Relaxed structures: amorphous Hf35Zr29Al20Si16 oxynitride with 40% N

A learned potential made each cell by melting and quenching, and DFT then relaxed it at 0 K.

A cell of the glass, with its volume free (Al8Hf13N24O36Si6Zr11), relaxed in r2SCAN+rVV10:
98
Lattice="10.6698 0 0 0 10.6698 0 0 0 10.6698" pbc="T T T"
O 2.389 0.231 0.235
N 4.771 8.904 0.447
Al 6.978 4.029 0.51
O 1.685 4.331 0.605
N 7.15 5.892 0.697
N 10.385 6.616 0.66
O 8.518 2.92 1.095
O 3.817 5.736 1.126
O 1.672 8.44 1.11
N 7.68 8.507 1.061
Al 8.619 6.9 1.242
O 3.166 2.564 1.407
N 6.9 0.649 1.493
Zr 0.673 10.506 1.455
O 9.436 0.518 1.677
Zr 4.998 1.825 1.918
N 5.809 3.685 1.864
Si 8.202 1.527 2.041
Zr 3.511 9.062 2.113
Zr 5.605 5.888 2.339
Hf 2.886 4.343 2.472
Zr 0.613 7.129 2.528
Hf 6.433 9.472 2.496
O 4.694 10.573 2.792
O 9.08 6.901 3.018
O 10.565 9.055 3.042
O 2.036 10.553 2.969
N 5.077 7.891 3.058
N 1.178 5.279 3.279
O 8.292 1.83 3.586
O 2.383 7.975 3.571
N 4.066 2.629 3.826
N 4.079 5.409 3.877
O 6.67 5.45 4.034
O 1.336 2.82 4.182
N 9.403 4.236 4.231
Al 8.366 5.738 4.183
O 7.429 9.504 4.177
Si 0.458 4.271 4.43
Hf 9.193 8.718 4.643
Zr 1.486 9.641 4.745
Si 2.757 2.247 4.8
Si 8.449 2.928 4.758
Hf 3.987 7.32 4.764
Hf 5.215 4.043 4.978
O 10.311 10.441 5.214
O 6.961 3.188 5.281
O 0.313 7.83 5.404
O 8.552 6.888 5.516
O 2.659 0.803 5.601
O 9.296 2.172 5.915
O 2.965 8.912 5.878
N 0.686 4.595 6.145
O 3.177 3.075 6.208
O 2.723 6.445 6.363
N 5.328 7.837 6.418
Al 9.167 0.431 6.498
Zr 10.172 6.387 6.637
O 8.648 9.304 6.625
O 7.343 0.722 7.011
N 5.07 4.841 7.009
Zr 6.643 9.399 7.047
Al 3.673 1.237 7.125
O 8.872 4.723 7.149
Hf 2.528 4.707 7.338
Hf 10.263 3.234 7.475
Al 5.747 6.464 7.547
O 10.399 1.051 7.679
O 5.057 2.292 7.698
Hf 3.241 7.887 7.67
O 4.711 10.481 7.696
Si 5.226 3.797 8.34
O 7.251 6.495 8.512
O 2.638 1.291 8.557
N 1.27 3.658 8.594
O 10.253 6.782 8.565
Al 7.997 4.87 8.685
Hf 6.562 1.277 8.822
N 2.115 9.233 8.767
N 4.693 7.023 9.021
Hf 0.865 0.254 9.058
N 2.093 6.315 9.094
N 6.856 9.594 9.156
N 6.639 3.671 9.284
O 3.874 4.146 9.288
N 9.43 3.931 9.501
N 8.378 1.337 9.672
Zr 3.987 10.224 9.744
Zr 0.796 7.968 9.9
Hf 0.455 5.102 9.959
Al 3.623 5.87 10.028
Hf 6.325 7.781 10.172
N 10.346 9.682 10.249
O 4.937 1.273 10.282
Zr 2.341 2.578 10.263
Si 9.448 2.446 10.358
N 0.375 1.772 10.6
Hf 8.358 10.16 10.651

A cell of the glass, with its volume free (Al8Hf13N24O36Si6Zr11), relaxed in r2SCAN+rVV10:
98
Lattice="10.6789 0 0 0 10.6789 0 0 0 10.6789" pbc="T T T"
N 3.143 0.311 0.182
Hf 10.421 8.73 0.188
Hf 4.553 9.379 0.538
Al 4.7 6.174 0.742
N 0.567 2.211 0.751
Zr 4.537 2.246 0.752
O 3.428 4.866 0.848
Zr 9.774 5.737 0.849
Zr 7.481 0.907 1.004
O 6.045 7.559 1.021
O 6.247 3.452 1.256
O 8.707 10.003 1.401
O 0.691 4.675 1.488
N 5.496 0.483 1.553
O 9.459 7.527 1.569
Hf 1.651 0.667 1.66
N 0.725 9.438 1.903
N 8.33 2.03 2.424
N 2.699 2.706 2.357
Al 0.675 3.169 2.42
O 8.523 5.172 2.487
N 4.146 8.889 2.549
O 4.818 5.935 2.594
Zr 3.087 4.802 2.904
Hf 9.503 9.043 3.051
Hf 7.26 3.567 3.265
Hf 5.712 7.703 3.252
N 2.568 0.175 3.42
Hf 4.643 0.214 3.407
O 2.036 6.612 3.354
Zr 2.161 8.811 3.356
O 7.846 7.691 3.537
N 0.214 1.767 3.56
O 5.566 2.518 3.69
Si 9.203 1.615 3.825
Si 8.397 6.144 3.855
O 1.183 4.208 3.971
O 6.099 9.698 4.069
N 8.955 10.651 4.309
O 9.903 6.424 4.361
Zr 2.078 2.103 4.543
Al 0.847 5.873 4.466
O 0.383 8.903 4.496
N 7.254 5.277 4.703
O 3.618 3.865 4.811
N 8.352 2.643 4.924
Si 4.819 2.741 5.14
O 5.145 7.258 5.107
N 4.108 1.231 5.279
Hf 7.241 10.271 5.621
O 3.048 9 5.765
Hf 10.442 10.367 5.835
O 1.592 0.567 5.937
O 1.673 6.319 5.997
O 8.659 9.065 6.239
O 5.672 3.325 6.333
Al 3.259 0.037 6.378
Si 8.354 2.334 6.648
O 1.812 3.168 6.634
Hf 6.664 5.053 6.619
Al 1.831 8.018 6.637
O 5.818 9.488 6.863
N 7.272 1.04 7.029
N 9.959 1.63 6.954
Zr 4.914 7.709 6.959
O 4.634 5.547 7.128
Zr 2.762 5.005 7.175
N 0.368 8.92 7.282
O 9.885 5.945 7.372
Si 0.7 2.37 7.571
Zr 9.139 7.701 7.601
N 7.978 3.745 7.676
N 6.911 6.944 7.763
O 2.97 7.535 7.923
N 3.863 0.313 8.088
Hf 5.893 0.315 8.433
Al 9.416 4.648 8.448
N 1.347 1.104 8.609
Al 0.814 10.031 8.648
N 0.188 3.505 8.833
O 2.268 5.445 9.032
Si 2.948 1.103 9.287
Al 2.217 7.236 9.635
O 8.824 8.073 9.554
N 3.27 2.723 9.747
O 6.027 9.349 9.73
O 10.083 10.399 9.703
Hf 7.034 7.116 9.848
O 1.528 8.918 9.772
Hf 10.193 1.748 9.864
N 5.944 1.807 9.856
Zr 6.919 3.701 9.935
N 8.48 5.316 9.994
O 5.752 5.477 10.11
O 8.414 2.331 10.4
Zr 1.856 3.943 10.435
O 0.574 6.79 10.468
O 3.657 7.482 10.675

A cell of the glass, with its volume free (Al7Hf14N25O37Si7Zr11), relaxed in r2SCAN+rVV10:
101
Lattice="10.5956 0 0 0 10.5956 0 0 0 10.5956" pbc="T T T"
N 4.374 3.539 0.247
N 9.86 8.87 0.498
O 10.172 1.569 0.649
Hf 6.399 4.091 0.658
N 2.294 2.16 0.926
Zr 9.285 6.58 0.938
Hf 0.636 3.612 1.089
Hf 6.084 7.251 1.216
O 7.855 2.67 1.311
Hf 5.774 10.517 1.44
Hf 1.272 0.392 1.454
O 7.46 5.579 1.547
N 7.861 10.433 1.45
O 4.077 6.931 1.594
O 2.32 4.847 1.666
N 3.132 9.79 1.782
Si 9.116 9.292 1.968
Al 8.961 1.355 2.208
O 10.296 5.15 2.203
Hf 3.591 3.21 2.331
Al 3.035 8.078 2.422
O 1.499 7.355 2.631
N 4.811 1.413 2.726
N 8.717 7.802 2.689
O 5.672 9.033 2.741
N 10.137 10.378 2.799
N 10.521 2.649 2.898
O 5.546 3.981 3.007
O 5.832 6.671 3.441
N 1.854 0.705 3.614
Zr 1.383 5.681 3.585
O 8.093 1.859 3.836
Zr 9.211 3.915 3.776
Hf 3.726 10.545 3.807
N 2.491 3.822 3.974
Si 5.902 5.196 4.065
O 3.624 8.442 4.143
Si 0.57 10.265 4.156
Zr 5.921 1.998 4.444
Al 5.452 8.169 4.364
O 7.495 5.066 4.458
Hf 8.463 6.962 4.526
Hf 1.208 2.409 4.573
O 10.115 5.577 4.578
O 5.652 0.048 4.838
O 7.113 8.296 5.1
N 0.923 8.926 5.08
O 10.443 0.658 5.296
O 4.976 5.085 5.346
Al 8.793 1.492 5.518
O 4.257 2.299 5.517
N 9.887 3.062 5.645
N 1.934 6.131 5.674
O 3.142 10.572 5.99
O 7.238 2.232 6.188
O 4.916 8.202 6.213
O 8.339 10.461 6.195
Zr 2.707 8.565 6.313
Zr 3.366 4.64 6.439
N 9.491 7.25 6.37
O 1.77 3.032 6.581
Si 0.474 6.423 6.581
Zr 10.108 9.402 6.584
Hf 6.481 9.696 6.56
Al 3.811 1.358 6.988
Si 0.193 3.349 7.062
O 5.282 0.513 7.548
O 1.123 7.686 7.526
N 0.083 4.977 7.569
O 0.961 10.226 7.692
O 4.857 3.268 7.771
O 6.706 5.918 7.824
Hf 6.517 2.036 8.034
N 3.904 5.73 8.129
N 6.975 8.55 8.135
Zr 8.376 6.979 8.239
O 10.572 2.267 8.334
O 3.628 8.847 8.296
Zr 5.188 7.481 8.449
O 9.392 8.951 8.518
Al 5.558 4.738 8.615
Al 1.247 0.989 8.736
O 2.894 1.781 8.687
N 7.84 0.841 9.065
Si 0.181 5.129 9.283
N 7.011 3.573 9.388
Zr 0.609 8.575 9.506
N 10.222 6.674 9.594
O 1.647 4.633 9.826
Hf 7.917 9.549 9.887
Hf 8.757 2.447 10.03
N 1.647 10.417 10.115
Si 3.533 2.138 10.287
N 9.788 4.213 10.31
N 5.447 5.921 10.272
O 2.422 7.652 10.29
Hf 3.509 9.487 10.271
O 4.528 0.829 10.437
O 7.754 7.37 10.371
Zr 3.312 5.739 10.538
N 5.641 8.982 10.555

A cell of the glass, with its volume free (Al8Hf13N24O36Si6Zr11), relaxed in r2SCAN+rVV10:
98
Lattice="10.6021 0 0 0 10.6021 0 0 0 10.6021" pbc="T T T"
Al 0.266 2.506 0.177
N 0.29 0.495 0.291
Si 10.574 6.813 0.271
O 1.194 5.63 0.362
Al 7.696 7.509 0.407
Hf 4.958 0.006 0.505
Zr 8.646 0.385 0.645
N 0.816 8.249 0.73
Zr 4.704 5.329 0.848
O 6.53 6.286 1.119
N 6.756 1.038 1.221
O 9.159 2.779 1.165
N 9.195 6.516 1.191
Hf 2.97 8.139 1.356
O 6.107 3.701 1.498
O 0.789 3.459 1.641
Hf 8.049 4.594 1.608
Si 1.593 4.885 1.789
N 3.209 4.362 1.873
Hf 2.654 2.358 1.991
N 4.665 9.188 1.986
N 4.252 1.226 2.121
Zr 0.465 9.864 2.311
O 7.653 8.144 2.353
O 9.413 0.612 2.679
O 4.139 6.68 2.686
Si 9.016 7.248 2.823
Hf 6.118 2.104 2.853
O 1.436 1.067 3.039
Al 9.376 2.36 3.001
O 2.248 9.229 3.002
Hf 5.771 7.928 3.101
N 1.328 5.744 3.181
N 7.804 3.205 3.444
N 9.985 8.466 3.521
N 8.838 5.712 3.621
Hf 3.935 10.371 3.604
Hf 3.279 5.301 4.135
O 10.43 3.13 4.269
N 2.841 3.151 4.314
O 6.399 6.498 4.38
N 5.35 1.275 4.601
O 5.234 4.163 4.64
Hf 0.092 5.192 4.707
Zr 7.236 4.757 4.835
N 5.326 9.117 4.771
Zr 1.401 1.916 4.976
Al 4.378 2.707 5.275
O 2.9 0.396 5.371
O 3.96 6.762 5.604
Zr 10.031 8.799 5.576
O 1.869 5.509 5.688
O 0.228 0.17 5.803
O 10.287 6.833 5.944
O 1.552 8.583 5.928
Zr 5.932 7.335 6.221
Zr 5.275 0.056 6.316
Al 2.373 7.057 6.434
O 8.133 8.119 6.499
Al 2.201 10.058 6.706
N 7.315 5.549 6.762
O 1.146 2.641 6.913
O 9.905 4.589 6.948
O 7.241 0.523 6.959
O 4.271 2.272 6.983
O 9.4 1.968 7.348
O 3.767 9.762 7.433
Al 10.433 0.444 7.523
O 5.974 8.962 7.503
Hf 9.131 6.511 7.561
Si 10.504 3.297 7.7
Si 7.838 1.713 7.891
O 5.138 6.621 8.039
N 9.752 9.385 7.952
O 6.986 3.054 8.069
N 2.314 7.539 8.235
N 1.447 0.154 8.324
Zr 7.729 9.355 8.521
O 2.459 4.537 8.612
Zr 6.524 5.216 8.655
Hf 3.563 2.935 8.805
Zr 4.295 8.342 8.87
N 10.416 6.83 9.191
O 7.651 7.076 9.16
Hf 0.798 8.712 9.166
O 10.463 3.295 9.285
N 7.959 0.977 9.393
Al 2.288 6.061 9.37
O 4.969 1.46 9.622
N 5.024 4.13 9.677
Si 1.863 0.492 9.999
O 5.882 9.11 10.041
Hf 6.533 2.599 10.235
O 7.739 4.392 10.179
N 2.299 2.1 10.402
N 2.97 9.763 10.388
N 3.652 6.816 10.476
O 8.45 9.098 10.578

A cell of the glass, with its volume free (Al7Hf14N25O37Si6Zr12), relaxed in r2SCAN+rVV10:
101
Lattice="10.6805 0 0 0 10.6805 0 0 0 10.6805" pbc="T T T"
Al 2.283 1.462 0.025
Zr 0.926 8.59 0.223
O 5.025 8.894 0.17
O 0.906 0.355 0.287
O 9.556 2.415 0.343
Hf 2.505 5.317 0.336
N 7.126 3.169 0.389
O 4.032 6.834 0.533
Al 9.894 0.719 0.63
O 2.069 3.071 0.734
O 9.183 4.906 0.667
Zr 5.618 1.705 0.9
N 7.49 8.169 1.005
Al 5.736 7.425 1.135
O 3.614 1.016 1.171
Si 8.617 3.448 1.212
O 6.062 5.637 1.308
Zr 9.161 7.015 1.383
N 10.049 8.889 1.55
N 6.341 0.055 1.659
O 1.219 6.446 1.75
O 2.211 9.289 2.035
N 3.147 4.839 2.315
N 9.535 0.533 2.468
N 5.168 3.047 2.545
Al 5.008 4.894 2.528
Hf 7.964 9.729 2.451
Zr 4.14 9.943 2.474
Zr 3.002 2.683 2.586
O 5.235 8.197 2.649
N 8.829 3.225 2.87
Si 1.803 5.609 3.037
Hf 0.617 10.129 2.96
O 1.569 1.344 3.212
O 0.678 4.568 3.548
Si 9.065 1.712 3.608
N 8.586 5.975 3.702
N 4.344 0.704 3.947
Al 9.695 4.45 3.961
O 5.062 5.832 4.015
O 10.611 8.393 3.978
N 7.514 8.854 4.241
N 7.619 1.084 4.278
Hf 5.859 2.158 4.314
O 2.351 6.365 4.384
O 2.957 3.211 4.611
Zr 5.614 7.734 4.572
O 3.768 8.891 4.572
O 10.223 1.819 4.818
Si 7.587 5.148 4.946
O 1.38 10.178 4.881
O 6.337 4.03 5.045
Hf 9.074 7.642 5.085
Zr 1.665 8.156 5.179
Zr 1.754 1.513 5.313
Al 4.343 10.376 5.529
Hf 3.751 4.902 5.581
N 8.881 4.174 5.701
Hf 7.396 10.423 5.838
N 7.314 6.488 6.05
O 5.716 1.087 6.227
O 0.097 7.196 6.199
O 5.699 9.254 6.163
O 4.641 6.779 6.288
O 8.948 9.247 6.408
O 3.176 0.481 6.625
O 1.179 3.067 6.719
Zr 9.888 2.438 6.867
N 4.042 3.507 7.006
N 2.36 8.428 7.12
O 8.29 1.067 7.342
N 2.497 5.73 7.263
N 0.353 0.645 7.428
Si 3.452 7.152 7.41
Hf 8.008 4.818 7.6
Hf 6.333 7.493 7.71
Hf 5.05 1.979 7.918
Hf 1.981 10.278 8.149
Hf 2.421 3.783 8.167
O 9.625 5.945 8.207
Zr 0.702 6.959 8.174
Zr 9.513 10.083 8.208
N 6.529 3.378 8.345
O 7.322 9.063 8.431
N 9.316 3.473 8.589
N 4.499 7.609 8.632
N 0.366 8.95 8.883
O 2.829 1.67 9.015
N 6.96 6.058 8.975
Hf 7.929 2.088 9.394
O 1.081 4.803 9.524
N 5.926 0.958 9.586
Al 9.999 4.982 9.715
O 3.882 4.376 9.793
O 2.188 7.132 9.859
O 2.809 9.484 9.933
Zr 5.932 4.7 9.983
N 8.672 0.121 10.077
Si 3.741 8.071 10.065
Hf 6.81 9.83 10.22
O 10.316 6.886 10.391

A cell of the glass, with its volume free (Al8Hf13N24O36Si6Zr11), relaxed in r2SCAN+rVV10:
98
Lattice="10.6935 0 0 0 10.6935 0 0 0 10.6935" pbc="T T T"
Hf 7.198 7.76 0.016
N 9.407 0.197 0.16
Al 6.371 0.784 0.257
O 1.389 1.719 0.376
O 4.007 2.192 0.395
O 10.535 6.434 0.504
Zr 4.804 3.986 0.664
Zr 0.034 4.246 0.723
O 8.861 8.503 0.867
O 0.935 9.437 0.855
N 9.579 2.534 1.118
Hf 3.285 7.301 1.235
O 5.124 10.63 1.184
Si 7.869 4.978 1.354
O 3.754 5.425 1.405
O 6.666 3.853 1.488
Al 8.327 10.082 1.618
O 7.341 6.49 1.661
Hf 0.219 0.744 1.807
O 7.381 0.975 1.869
Hf 10.63 7.996 1.915
O 1.165 4.106 2.216
O 6.83 9.044 2.427
O 4.106 8.718 2.522
O 8.88 4.564 2.565
N 1.717 7.166 2.562
Si 5.344 9.836 2.582
Hf 8.38 2.5 2.897
N 9.678 9.972 2.885
N 1.793 0.376 3.17
O 10.201 1.947 3.515
Hf 1.625 5.374 3.635
Hf 7.561 7.324 3.698
O 9.663 7.398 3.658
O 5.883 6.315 3.785
Zr 2.784 9.549 4.109
N 5.064 10.592 4.107
O 6.802 3.275 4.278
N 3.39 5.415 4.509
O 7.885 1.053 4.736
Zr 1.193 1.591 4.691
O 1.919 3.446 4.719
Zr 9.034 10.061 4.846
Si 4.728 6.29 4.899
Hf 5.934 1.535 5.033
Al 10.648 7.464 5.196
N 1.426 8.517 5.175
O 0.475 5.767 5.312
O 4.316 7.851 5.256
N 7.295 8.708 5.26
O 8.126 6.18 5.372
N 2.446 0.3 5.932
Hf 7.267 4.411 5.931
N 10.414 0.604 6.004
O 4.334 2.484 6.132
O 9.359 3.851 6.214
Zr 3.202 4.215 6.162
N 5.283 5.3 6.23
Hf 5.511 9.138 6.178
N 9.725 8.564 6.41
O 5.813 0.441 6.749
Hf 0.876 9.706 6.742
Al 0.034 4.856 6.779
Hf 8.024 7.478 7.007
Zr 9.282 1.971 7.075
N 7.185 2.727 7.245
O 1.282 3.591 7.174
Zr 3.689 0.897 7.378
O 3.938 9.582 7.646
O 7.412 5.509 7.785
N 6.032 8.003 7.849
O 8.287 0.22 7.922
O 3.102 5.642 7.866
Zr 5.129 6.108 8.114
Al 6.776 1.165 8.227
N 0.047 5.935 8.234
N 0.609 9.503 8.801
O 2.591 1.935 8.852
Al 1.136 3.022 8.855
N 10.036 2.456 8.991
Al 1.744 6.046 9.021
Hf 7.312 3.939 9.124
N 8.512 7.686 9.108
O 5.327 0.687 9.199
Zr 9.293 9.642 9.245
Zr 4.756 9.386 9.538
N 5.466 4.63 9.568
Al 9.625 6.317 9.607
N 7.405 1.974 9.934
O 1.538 4.401 9.933
N 2.375 7.581 10.03
Si 1.69 9.184 10.064
N 2.993 10.317 10.172
Si 9.106 1.803 10.349
O 6.921 9.746 10.326
Si 2.809 1.291 10.436
N 8.541 4.976 10.47
O 5.138 7.674 10.669
